Relaxed structures: Fm-3m Cs2ZrCl6(100) on I-4 Cu2ZnSnS4(001)

1 cell of Cs2ZrCl6(100) on 2 of Cu2ZnSnS4(001), with [01-1] along [110]; the film is strained by +4.6% and +4.6% in the plane and −4.6% along its normal. The learned potential PET-MAD placed the film on the substrate, for up to three pairs of terminations. DFT then relaxed up to 6 Å on each side of the interface, with the rest of the substrate held and the rest of the film rigid, and the same atoms of each slab alone.

The interface (24 Cl, 8 Cs, 20 Cu, 40 S, 10 Sn, 10 Zn and 4 Zr atoms), relaxed in r2SCAN+rVV10:
116
Lattice="5.3958 5.3958 0 -5.3958 5.3958 0 0 0 60.48" pbc="T T F"
Sn -2.011 4.812 6.673
Cu -0.123 2.827 7.592
S 1.45 4.235 7.791
S 3.944 6.588 7.792
S -4.053 4.078 7.893
S -1.204 6.821 7.874
Zn 2.673 2.724 8.963
Zn 2.616 7.963 9.048
Cu 0.039 0.102 9.063
Cu -0.026 5.345 9.125
S 4.023 4.155 10.408
S -1.45 4.073 10.478
S 1.371 6.588 10.498
S -3.949 6.685 10.463
Sn 0.007 2.693 11.805
Cu -2.689 5.389 11.847
Cu 2.738 5.356 11.841
Sn -0.009 8.102 11.789
S -3.968 4.091 13.239
S 1.427 4.091 13.239
S -1.427 6.701 13.239
S 3.968 6.701 13.239
Zn 0 0 14.539
Cu -2.698 2.698 14.539
Cu 2.698 2.698 14.539
Zn 0 5.396 14.539
S 1.305 1.427 15.839
S -1.305 3.968 15.839
S 1.305 6.823 15.839
S -1.305 9.364 15.839
Cu 0 2.698 17.231
Sn -2.698 5.396 17.231
Sn 2.698 5.396 17.231
Cu 0 8.094 17.231
S -1.27 1.393 18.623
S 1.27 4.003 18.623
S -1.27 6.789 18.623
S 1.27 9.399 18.623
Cu 0 0 19.923
Zn -2.698 2.698 19.923
Zn 2.698 2.698 19.923
Cu 0 5.396 19.923
S -1.393 4.125 21.223
S 4.003 4.125 21.223
S -4.003 6.666 21.223
S 1.393 6.666 21.223
Sn 0 2.698 22.615
Cu -2.698 5.396 22.615
Cu 2.698 5.396 22.615
Sn 0 8.094 22.615
S -3.968 4.091 24.008
S 1.427 4.091 24.008
S -1.427 6.701 24.008
S 3.968 6.701 24.008
Zn 0 0 25.308
Cu -2.698 2.698 25.308
Cu 2.698 2.698 25.308
Zn 0 5.396 25.308
S 1.305 1.427 26.608
S -1.305 3.968 26.608
S 1.305 6.823 26.608
S -1.305 9.364 26.608
Cu 0.001 2.697 27.896
Sn 2.684 5.387 27.97
Cu 0.025 8.115 28.041
Sn -2.702 5.39 28.097
S -1.219 1.385 29.253
S 1.202 4.004 29.271
S -1.217 6.834 29.495
S 1.254 9.346 29.551
Zn 2.649 2.829 30.649
Cu 5.234 5.363 30.713
Zn 2.786 7.916 30.694
Cu 0.057 5.361 30.792
S 1.237 1.442 31.945
S -1.312 3.917 32.038
S 3.46 4.643 31.997
S 1.899 6.138 31.99
Cu -2.232 5.869 32.297
Sn 0.818 3.517 33.421
Cl -1.172 6.96 34.085
Cs 1.14 9.347 34.25
Cl -3.926 6.758 36.334
Cl -1.471 4.287 36.396
Zr -1.446 6.764 36.57
Cl -1.47 9.238 36.64
Cl 1.023 6.759 36.691
Cs 1.185 4.004 38.926
Cl -1.592 6.666 39.003
Cl 3.926 6.75 38.968
Cs 1.224 9.462 39
Cl 0.997 1.355 41.428
Cl -1.506 3.829 41.427
Cl 3.921 4.244 41.427
Cl 1.412 6.718 41.429
Zr 3.902 6.734 41.428
Cs 1.204 4.039 43.889
Cl -1.492 6.736 43.893
Cl 3.903 6.736 43.885
Cs 1.204 9.433 43.888
Cl -1.474 4.244 46.35
Cl -1.506 9.225 46.349
Cl -3.984 6.718 46.351
Zr -1.494 6.734 46.35
Cl 0.997 6.751 46.351
Cs 1.202 4.036 48.763
Cl -1.497 6.731 48.809
Cl 3.908 6.735 48.825
Cs 1.208 9.438 48.857
Cl 0.987 1.352 51.279
Cl -1.476 3.818 51.274
Cl 3.886 4.252 51.27
Cl 1.422 6.716 51.265
Zr 3.904 6.732 51.282
Cs 1.206 4.04 53.433
Cl 3.892 6.73 53.768

The strained slab of Fm-3m Cs2ZrCl6(100) alone (24 Cl, 8 Cs and 4 Zr atoms), relaxed in r2SCAN+rVV10:
36
Lattice="5.3958 5.3958 0 -5.3958 5.3958 0 0 0 33.6" pbc="T T F"
Cl -1.513 6.723 6.921
Cs 1.193 9.426 7.256
Cl -1.523 4.245 9.419
Cl -3.986 6.709 9.421
Zr -1.505 6.725 9.407
Cl 0.974 6.739 9.413
Cl -1.489 9.206 9.415
Cs 1.192 4.033 11.831
Cl -1.503 6.727 11.864
Cl 3.888 6.724 11.88
Cs 1.192 9.427 11.923
Cl 0.985 1.348 14.339
Cl -1.518 3.822 14.338
Cl 3.909 4.236 14.338
Cl 1.4 6.71 14.339
Zr 3.89 6.726 14.338
Cs 1.192 4.032 16.799
Cl -1.504 6.728 16.804
Cl 3.891 6.728 16.796
Cs 1.192 9.426 16.798
Cl -1.486 4.236 19.26
Cl -3.996 6.71 19.262
Zr -1.506 6.726 19.261
Cl 0.985 6.744 19.261
Cl -1.518 9.217 19.26
Cs 1.19 4.029 21.673
Cl -1.509 6.724 21.72
Cl 3.896 6.728 21.736
Cs 1.196 9.431 21.767
Cl 0.975 1.345 24.19
Cl -1.488 3.811 24.184
Cl 3.874 4.245 24.181
Cl 1.41 6.708 24.176
Zr 3.892 6.725 24.192
Cs 1.194 4.032 26.343
Cl 3.88 6.723 26.679

The interface (24 Cl, 8 Cs, 20 Cu, 40 S, 10 Sn, 10 Zn and 4 Zr atoms), relaxed in r2SCAN+rVV10:
116
Lattice="5.3958 5.3958 0 -5.3958 5.3958 0 0 0 60.48" pbc="T T F"
Cu 2.668 2.717 6.607
Zn 0.033 10.752 6.779
S -1.291 3.991 7.167
S 1.276 6.786 7.162
S 1.306 1.464 7.562
S -1.312 9.31 7.558
Sn 2.458 5.595 8.745
Cu -0.228 2.874 8.78
Sn -2.445 5.202 8.754
Cu 0.237 7.917 8.776
S 1.247 4.002 10.148
S 1.303 9.428 10.147
S -1.304 1.371 10.151
S -1.238 6.794 10.154
Zn 2.698 2.699 11.428
Cu 5.391 5.397 11.44
Zn -2.701 2.701 11.457
Cu 0.001 5.392 11.471
S -1.393 4.125 12.747
S 4.003 4.125 12.747
S -4.003 6.666 12.747
S 1.393 6.666 12.747
Sn 0 2.698 14.14
Cu -2.698 5.396 14.14
Cu 2.698 5.396 14.14
Sn 0 8.094 14.14
S -3.968 4.091 15.532
S 1.427 4.091 15.532
S -1.427 6.701 15.532
S 3.968 6.701 15.532
Zn 0 0 16.832
Cu -2.698 2.698 16.832
Cu 2.698 2.698 16.832
Zn 0 5.396 16.832
S 1.305 1.427 18.132
S -1.305 3.968 18.132
S 1.305 6.823 18.132
S -1.305 9.364 18.132
Cu 0 2.698 19.524
Sn -2.698 5.396 19.524
Sn 2.698 5.396 19.524
Cu 0 8.094 19.524
S -1.27 1.393 20.917
S 1.27 4.003 20.917
S -1.27 6.789 20.917
S 1.27 9.399 20.917
Cu 0 0 22.216
Zn -2.698 2.698 22.216
Zn 2.698 2.698 22.216
Cu 0 5.396 22.216
S -1.393 4.125 23.516
S 4.003 4.125 23.516
S -4.003 6.666 23.516
S 1.393 6.666 23.516
Sn 0 2.698 24.909
Cu -2.698 5.396 24.909
Cu 2.698 5.396 24.909
Sn 0 8.094 24.909
S -3.968 4.091 26.301
S 1.427 4.091 26.301
S -1.427 6.701 26.301
S 3.968 6.701 26.301
Zn -5.393 5.396 27.597
Zn -0.007 5.393 27.617
Cu -2.696 8.094 27.593
Cu 2.695 8.092 27.608
S 1.248 1.487 28.879
S -1.355 3.997 28.928
S 1.344 6.794 28.923
S -1.231 9.288 28.881
Cu -0.012 2.784 30.332
Sn 2.731 5.274 30.264
Sn -2.727 5.51 30.288
Cu 0.037 8.005 30.388
S -1.252 1.327 31.67
S 1.147 9.598 31.699
S 1.454 3.851 31.75
S -1.457 6.918 31.778
Cu 0.031 5.416 31.906
Zn 2.403 7.911 32.299
Cl 1.348 6.912 34.181
Cs 4.021 4.164 34.303
Cl -1.453 1.609 36.576
Cl -3.935 4.094 36.59
Cl 1.484 4.562 36.732
Cl -0.983 7.029 36.742
Zr 1.489 7.035 36.761
Cs -1.223 4.321 39.037
Cl 1.482 1.632 39.079
Cs 4.201 4.354 39.104
Cl 1.548 7.086 39.18
Zr 1.494 1.643 41.538
Cl -0.996 1.66 41.538
Cl 1.506 4.134 41.537
Cl -3.921 4.548 41.537
Cl -1.411 7.022 41.539
Cl 1.493 1.644 43.995
Cs -1.203 4.343 43.999
Cs 4.193 4.342 43.998
Cl 1.493 7.04 44.003
Cl -1.411 1.627 46.461
Cl -3.889 4.134 46.46
Cl 1.475 4.548 46.46
Zr 1.494 7.038 46.46
Cl -0.996 7.056 46.461
Cl 1.489 1.644 48.935
Cs -1.202 4.34 48.873
Cl 1.497 7.036 48.919
Cs 4.189 4.347 48.967
Zr 1.493 1.641 51.392
Cl -0.986 1.657 51.389
Cl 1.477 4.123 51.384
Cl -3.885 4.557 51.38
Cl -1.422 7.02 51.375
Cs -1.205 4.344 53.543
Cl 1.504 1.639 53.878
